Relaxed structures: I41/amd MoB(001) on Fm-3m TiN(100)

1 cell of MoB(001) on 1 of TiN(100), with [100] along [011]; the film is strained by −3.9% and −3.9% in the plane and +4.0% along its normal. The learned potential PET-MAD placed the film on the substrate, for up to three pairs of terminations. DFT then relaxed up to 6 Å on each side of the interface, with the rest of the substrate held and the rest of the film rigid, and the same atoms of each slab alone.

The interface (6 B, 6 Mo, 6 N and 6 Ti atoms), relaxed in r2SCAN+rVV10:
24
Lattice="2.9929 0 0 0 2.9929 0 0 0 38.4" pbc="T T F"
N 0.001 2.993 7.142
Ti 1.496 1.494 7.325
N 1.496 1.495 9.306
Ti 2.991 2.991 9.326
Ti 1.494 1.496 11.406
N 2.992 2.992 11.435
Ti 2.992 0 13.541
N 1.495 1.496 13.512
Ti 1.496 1.497 15.595
N 2.992 0 15.657
Ti 2.992 0.001 17.738
N 1.496 1.498 17.762
Mo 1.497 1.498 19.918
B 0 0.001 19.96
Mo 0.001 0.002 22.096
B 1.497 1.498 22.848
B 0.001 1.499 23.858
Mo 1.497 0.002 24.627
Mo 0.001 1.498 26.443
B 1.496 0.002 27.192
B 1.496 1.5 28.229
Mo 0.001 0.003 28.948
Mo 1.496 1.503 30.913
B 2.993 0.008 31.246

The strained slab of I41/amd MoB(001) alone (6 B and 6 Mo atoms), relaxed in r2SCAN+rVV10:
12
Lattice="2.9929 0 0 0 2.9929 0 0 0 25.6" pbc="T T F"
B 0.001 0.001 7.027
Mo 1.498 1.498 7.512
Mo 0.001 0.002 9.373
B 1.498 1.498 10.096
B 0.001 1.498 11.137
Mo 1.498 0.001 11.891
Mo 0.002 1.498 13.721
B 1.497 0.002 14.471
B 1.497 1.499 15.507
Mo 0.002 0.003 16.226
Mo 1.497 1.502 18.191
B 0.001 0.007 18.524
